Relaxed structures: C3IN

Hydrostatic pressure was applied to C3IN. The atoms and the lattice relaxed at each pressure.

C3IN (P21/m), relaxed in LDA+SOC (our DFT code):
{"group": "P2_1/m", "cell": {"a": 5.22, "b": 6.215, "c": 5.904, "beta": 97.13}, "sites": [["C", "2e", 0.0386, 0.25, 0.2512], ["C", "2e", 0.1092, 0.75, 0.6032], ["C", "2e", 0.2792, 0.75, 0.4502], ["I", "2e", 0.2677, 0.25, 0.0091], ["N", "2e", 0.4275, 0.75, 0.3178]]}

C3IN (P21/m), relaxed in LDA (CP2K):
{"group": "P2_1/m", "cell": {"a": 5.278, "b": 6.329, "c": 5.856, "beta": 97.19}, "sites": [["C", "2e", 0.0374, 0.25, 0.2511], ["C", "2e", 0.1106, 0.75, 0.604], ["C", "2e", 0.2805, 0.75, 0.4522], ["I", "2e", 0.2674, 0.25, 0.0062], ["N", "2e", 0.4302, 0.75, 0.3207]]}

C3IN (P21/m), at 1.5 GPa, relaxed in HSE06+D3 (VASP):
{"group": "P2_1/m", "cell": {"a": 5.262, "b": 6.28, "c": 5.998, "beta": 97.08}, "sites": [["C", "2e", 0.0368, 0.25, 0.2518], ["C", "2e", 0.1095, 0.75, 0.6072], ["C", "2e", 0.2819, 0.75, 0.4574], ["I", "2e", 0.2615, 0.25, 0.0133], ["N", "2e", 0.431, 0.75, 0.3303]]}

C3IN (P21/m), at 1.5 GPa, relaxed in rVV10 (VASP):
{"group": "P2_1/m", "cell": {"a": 5.213, "b": 6.11, "c": 5.911, "beta": 99.05}, "sites": [["C", "2e", 0.0398, 0.25, 0.2562], ["C", "2e", 0.1082, 0.75, 0.6014], ["C", "2e", 0.2822, 0.75, 0.4544], ["I", "2e", 0.2643, 0.25, 0.0124], ["N", "2e", 0.435, 0.75, 0.328]]}

C3IN (P21/m), at 1.5 GPa, relaxed in r2SCAN+D3(BJ) (our DFT code):
{"group": "P2_1/m", "cell": {"a": 5.226, "b": 6.126, "c": 5.907, "beta": 98.83}, "sites": [["C", "2e", 0.0413, 0.25, 0.2551], ["C", "2e", 0.1054, 0.75, 0.6036], ["C", "2e", 0.2785, 0.75, 0.4567], ["I", "2e", 0.2641, 0.25, 0.0153], ["N", "2e", 0.4296, 0.75, 0.3313]]}

C3IN (P21/m), at 1.5 GPa, relaxed in LDA+SOC (our DFT code):
{"group": "P2_1/m", "cell": {"a": 5.077, "b": 5.908, "c": 5.784, "beta": 99.66}, "sites": [["C", "2e", 0.042, 0.25, 0.2538], ["C", "2e", 0.1073, 0.75, 0.6007], ["C", "2e", 0.2831, 0.75, 0.4517], ["I", "2e", 0.2676, 0.25, 0.0082], ["N", "2e", 0.4371, 0.75, 0.3231]]}

C3IN (P21/m), at 1.5 GPa, relaxed in LDA (CP2K):
{"group": "P2_1/m", "cell": {"a": 5.127, "b": 6.005, "c": 5.753, "beta": 99.57}, "sites": [["C", "2e", 0.0416, 0.25, 0.255], ["C", "2e", 0.108, 0.75, 0.6001], ["C", "2e", 0.2833, 0.75, 0.4521], ["I", "2e", 0.2681, 0.25, 0.0065], ["N", "2e", 0.4386, 0.75, 0.3242]]}

C3IN (P21/m), at 3 GPa, relaxed in rVV10 (VASP):
{"group": "P2_1/m", "cell": {"a": 5.126, "b": 5.927, "c": 5.835, "beta": 100.34}, "sites": [["C", "2e", 0.0421, 0.25, 0.2568], ["C", "2e", 0.1068, 0.75, 0.6004], ["C", "2e", 0.2838, 0.75, 0.4551], ["I", "2e", 0.2653, 0.25, 0.0109], ["N", "2e", 0.44, 0.75, 0.3303]]}

C3IN (P21/m), at 3 GPa, relaxed in LDA+SOC (our DFT code):
{"group": "P2_1/m", "cell": {"a": 4.993, "b": 5.733, "c": 5.72, "beta": 100.99}, "sites": [["C", "2e", 0.0438, 0.25, 0.2548], ["C", "2e", 0.1065, 0.75, 0.5994], ["C", "2e", 0.2853, 0.75, 0.4523], ["I", "2e", 0.2678, 0.25, 0.0075], ["N", "2e", 0.4424, 0.75, 0.3255]]}

C3IN (P21/m), at 3 GPa, relaxed in LDA (CP2K):
{"group": "P2_1/m", "cell": {"a": 5.029, "b": 5.802, "c": 5.711, "beta": 100.77}, "sites": [["C", "2e", 0.0423, 0.25, 0.2564], ["C", "2e", 0.1088, 0.75, 0.5989], ["C", "2e", 0.2874, 0.75, 0.4531], ["I", "2e", 0.2666, 0.25, 0.0057], ["N", "2e", 0.4465, 0.75, 0.3275]]}

C3IN (P21/m), at 6 GPa, relaxed in HSE06+D3 (VASP):
{"group": "P2_1/m", "cell": {"a": 4.984, "b": 5.715, "c": 5.795, "beta": 100.79}, "sites": [["C", "2e", 0.0414, 0.25, 0.2555], ["C", "2e", 0.1068, 0.75, 0.6011], ["C", "2e", 0.2868, 0.75, 0.4545], ["I", "2e", 0.2639, 0.25, 0.0114], ["N", "2e", 0.4438, 0.75, 0.3303]]}

C3IN (P21/m), at 6 GPa, relaxed in rVV10 (VASP):
{"group": "P2_1/m", "cell": {"a": 5.012, "b": 5.693, "c": 5.738, "beta": 102.0}, "sites": [["C", "2e", 0.0449, 0.25, 0.2578], ["C", "2e", 0.1051, 0.75, 0.5983], ["C", "2e", 0.2857, 0.75, 0.4547], ["I", "2e", 0.2667, 0.25, 0.0095], ["N", "2e", 0.4456, 0.75, 0.3315]]}

C3IN (P21/m), at 6 GPa, relaxed in r2SCAN+D3(BJ) (our DFT code):
{"group": "P2_1/m", "cell": {"a": 4.985, "b": 5.663, "c": 5.747, "beta": 101.76}, "sites": [["C", "2e", 0.0448, 0.25, 0.2573], ["C", "2e", 0.1043, 0.75, 0.5995], ["C", "2e", 0.2847, 0.75, 0.4557], ["I", "2e", 0.2655, 0.25, 0.0123], ["N", "2e", 0.4434, 0.75, 0.3331]]}

C3IN (P21/m), at 6 GPa, relaxed in LDA+SOC (our DFT code):
{"group": "P2_1/m", "cell": {"a": 4.889, "b": 5.508, "c": 5.625, "beta": 102.76}, "sites": [["C", "2e", 0.0459, 0.25, 0.2556], ["C", "2e", 0.1052, 0.75, 0.5977], ["C", "2e", 0.2874, 0.75, 0.4526], ["I", "2e", 0.2688, 0.25, 0.0065], ["N", "2e", 0.4481, 0.75, 0.3272]]}

C3IN (P21/m), at 6 GPa, relaxed in LDA (CP2K):
{"group": "P2_1/m", "cell": {"a": 4.918, "b": 5.565, "c": 5.629, "beta": 102.45}, "sites": [["C", "2e", 0.0448, 0.25, 0.2576], ["C", "2e", 0.1074, 0.75, 0.597], ["C", "2e", 0.2896, 0.75, 0.4532], ["I", "2e", 0.2674, 0.25, 0.0048], ["N", "2e", 0.4526, 0.75, 0.3295]]}
